Relaxed surfaces of GeCu2Te2Se (Cc)

Miller indices refer to the conventional cell with roughly a = 7.2 Å, b = 12.4 Å, c = 7.2 Å, beta = 109.5°. A slab's termination, or an adsorbate's site, needn't be the most stable one. Unless it was free, the lattice is the bulk crystal's, which may come from another functional.

A (001) slab (8 Cu, 4 Ge, 4 Se and 8 Te atoms), relaxed in r2SCAN with the first 12 atoms held:
24
Lattice="7.1524 0 0 -3.5762 6.2042 0 0 0 25.3114" pbc="T T F"
Te 3.604 3.072 10.516
Se 0.058 1.013 10.589
Te -0.089 5.121 10.586
Cu 2.345 1.034 11.41
Cu -1.155 2.929 11.366
Ge 2.393 5.202 11.401
Te -1.168 3.132 13.901
Te 2.291 1.083 13.972
Se 2.438 5.191 13.974
Ge 4.773 1.003 14.787
Cu 1.225 3.275 14.751
Cu -2.427 5.171 14.796
Te 1.163 3.09 7.137
Te 4.716 1.039 7.182
Se -2.383 5.187 7.296
Ge 0.024 0.93 8.016
Cu 3.595 3.212 7.952
Cu -0.099 5.154 8.006
Se 4.782 0.996 17.249
Te 1.18 3.211 17.331
Te -2.332 5.183 17.391
Cu 3.645 3.008 17.531
Cu -0.056 1.075 17.576
Ge 0.077 5.313 18.574

A (001) slab (16 Cu, 8 Ge, 8 Se and 16 Te atoms), relaxed in r2SCAN with the first 18 atoms held:
48
Lattice="7.1611 0 0 -0.0175 12.3933 0 0 0 27.8022" pbc="T T F"
Ge 6.883 1.526 11.401
Cu 3.296 3.648 11.41
Cu 6.686 5.734 11.366
Ge 3.294 7.723 11.401
Cu 6.868 9.845 11.41
Cu 3.097 11.931 11.366
Te 6.869 5.645 13.901
Te 3.28 11.841 13.901
Se 6.852 1.492 13.974
Te 3.366 3.671 13.972
Se 3.262 7.688 13.974
Te 6.938 9.868 13.972
Ge 2.057 1.561 14.787
Cu 5.797 3.5 14.751
Cu 2.102 5.717 14.796
Ge 5.629 7.758 14.787
Cu 2.208 9.696 14.751
Cu 5.674 11.914 14.796
Te 2.168 1.479 7.081
Te 2.149 9.763 7.131
Se 5.819 11.715 7.138
Te 5.643 7.695 7.25
Se 2.171 5.734 7.355
Cu 0.919 7.692 7.952
Cu 4.547 9.899 7.996
Ge 0.853 11.829 8.04
Cu 4.335 0.78 8.118
Ge 4.487 5.463 8.058
Cu 1.608 3.656 8.173
Te 4.429 1.571 10.495
Te 0.807 7.743 10.516
Te 0.887 3.715 10.567
Te 4.469 9.899 10.576
Se 0.838 11.84 10.615
Se 4.405 5.68 10.661
Se 1.962 1.554 17.165
Se 5.655 7.75 17.185
Te 5.693 3.57 17.297
Te 2.087 9.604 17.337
Cu 4.291 1.503 17.42
Te 2.293 5.714 17.419
Cu 0.963 11.841 17.436
Te 5.619 11.797 17.374
Cu 4.726 5.745 18.204
Cu 0.728 7.614 18.209
Ge 4.512 9.626 18.537
Ge 0.69 4.059 18.871
Te 6.606 6.229 19.992

A (13-1) slab (16 Cu, 8 Ge, 8 Se and 16 Te atoms), relaxed in r2SCAN with the first 24 atoms held:
48
Lattice="8.2767 0 0 2.1069 10.7483 0 0 0 25.5007" pbc="T T F"
Te 4.138 6.615 10.508
Te 6.205 2.931 10.602
Se 8.364 6.558 10.634
Se 2.169 10.116 10.599
Te 6.22 10.254 10.588
Te 2.066 2.966 10.651
Cu 8.277 1.649 11.333
Cu 2.075 5.404 11.424
Ge 8.314 8.932 11.424
Cu 4.156 8.986 11.424
Ge 6.233 5.386 11.475
Cu 4.138 1.849 11.616
Te 8.252 1.837 13.885
Se 4.2 1.78 14.011
Se 6.282 5.338 13.977
Te 2.057 5.476 13.965
Te 4.148 8.902 13.979
Te 8.286 8.937 14.029
Cu 6.22 7.62 14.711
Cu 6.188 0.626 14.802
Ge 4.151 4.154 14.801
Cu 8.269 4.208 14.801
Ge 2.069 0.608 14.852
Cu 2.082 7.819 14.993
Te 6.18 0.64 7.129
Te 8.232 4.227 7.114
Se 4.055 4.012 7.161
Te 2.076 7.689 7.207
Te 6.15 7.694 7.338
Se 2.065 0.561 7.354
Cu 4.127 6.288 7.946
Ge 2.067 2.988 8.038
Cu 6.109 3.047 8.023
Cu 6.248 10.109 8.019
Ge 2.099 10.157 8.077
Cu 8.261 6.569 8.185
Se 2.103 0.533 17.316
Te 6.285 7.704 17.3
Te 6.318 0.592 17.396
Te 4.146 4.186 17.45
Te 8.374 4.374 17.38
Se 2.034 7.871 17.363
Cu 2.036 2.846 17.544
Cu 4.023 6.682 17.566
Cu 6.252 10.163 17.558
Cu 6.336 3.043 17.695
Ge 2.221 10.092 18.575
Ge 8.4 6.741 18.701

A (100) slab (16 Cu, 8 Ge, 8 Se and 16 Te atoms), relaxed in r2SCAN with the first 24 atoms held:
48
Lattice="7.1814 0 0 0 12.4085 0 0 0 25.3172" pbc="T T F"
Cu 6.016 1.034 10.502
Ge 5.992 5.202 10.543
Ge 2.401 7.207 10.543
Cu 2.425 11.375 10.502
Cu 2.358 3.275 10.559
Cu 5.949 9.134 10.559
Te 1.268 1.083 11.303
Te 4.859 11.325 11.303
Te 4.753 3.072 11.391
Se 1.221 5.191 11.443
Se 4.812 7.217 11.443
Te 1.162 9.337 11.391
Ge 1.209 1.003 13.915
Cu 4.757 2.929 13.93
Cu 1.234 5.171 13.874
Cu 4.825 7.238 13.874
Cu 1.166 9.479 13.93
Ge 4.8 11.406 13.915
Te 3.667 5.121 14.675
Te 0.077 7.287 14.675
Se 3.62 1.013 14.815
Te 7.152 3.132 14.762
Te 3.562 9.276 14.762
Se 0.03 11.395 14.815
Ge 3.643 0.839 6.79
Ge 0.052 11.569 6.79
Cu 3.586 5.088 7.814
Cu 7.177 7.32 7.814
Cu 7.092 2.806 7.875
Te 6.071 5.099 7.917
Te 2.48 7.309 7.917
Cu 3.501 9.602 7.875
Te 2.39 2.946 7.952
Te 5.98 9.463 7.952
Se 5.861 0.861 8.112
Se 2.27 11.547 8.112
Cu 3.614 1.033 17.259
Ge 3.571 5.185 17.28
Ge 7.162 7.223 17.28
Cu 0.023 11.376 17.259
Cu 7.178 3.242 17.352
Cu 3.587 9.167 17.352
Te 6.02 1.073 18.008
Te 2.429 11.335 18.008
Se 5.964 5.212 18.109
Se 2.373 7.196 18.109
Te 2.415 3.083 18.273
Te 6.005 9.325 18.273

A (13-3) slab (20 Cu, 10 Ge, 10 Se and 20 Te atoms), relaxed in r2SCAN with the first 12 atoms held:
60
Lattice="12.3933 0 0 4.1104 11.7019 0 0 0 22.7501" pbc="T T F"
Cu 7.774 0.745 11.332
Ge 11.849 0.754 11.337
Se 9.765 2.14 11.35
Te 1.644 2.182 11.323
Cu 7.764 6.597 11.331
Cu 11.743 6.713 11.303
Se 9.733 8.021 11.328
Te 5.716 8.102 11.274
Te 5.664 2.188 11.405
Ge 3.607 6.56 11.368
Te 13.886 8.082 11.375
Cu 3.664 0.618 11.476
Ge 11.765 6.501 7.016
Ge 11.835 0.529 7.102
Te 1.457 2.276 7.053
Te 5.582 8.039 7.078
Te 13.841 8.151 7.093
Te 9.817 2.265 7.157
Se 5.563 2.512 7.255
Se 9.858 8.156 7.365
Cu 7.789 7.125 7.697
Cu 3.63 1.288 7.799
Cu 7.549 1.372 7.774
Cu 3.491 6.942 7.828
Cu 5.48 9.486 9.117
Cu 1.52 3.63 9.201
Te 7.864 5.154 9.238
Te 11.978 11.045 9.213
Cu 9.89 3.522 9.347
Ge 5.638 3.731 9.268
Se 3.491 5.116 9.313
Te 11.859 5.13 9.331
Ge 9.816 9.547 9.323
Cu 14.03 9.502 9.254
Te 7.604 10.976 9.29
Se 15.952 11.002 9.328
Se 3.552 5.064 13.321
Se 7.649 10.904 13.349
Cu 1.606 3.631 13.427
Ge 9.8 3.622 13.444
Te 7.62 5.129 13.396
Te 11.942 5.15 13.354
Ge 9.725 9.563 13.385
Te 11.963 10.965 13.396
Cu 5.502 3.677 13.47
Cu 5.706 9.442 13.461
Te 15.991 10.909 13.494
Cu 13.971 9.345 13.61
Cu 7.704 1.244 14.914
Cu 11.83 1.266 14.939
Cu 7.63 7.036 15.003
Cu 11.963 7.096 14.954
Se 9.762 2.262 15.37
Te 1.663 2.19 15.531
Se 14.024 7.973 15.52
Te 9.784 8.178 15.55
Te 5.541 2.266 15.577
Ge 3.441 6.324 15.612
Te 5.469 8.084 15.602
Ge 3.637 0.399 15.692
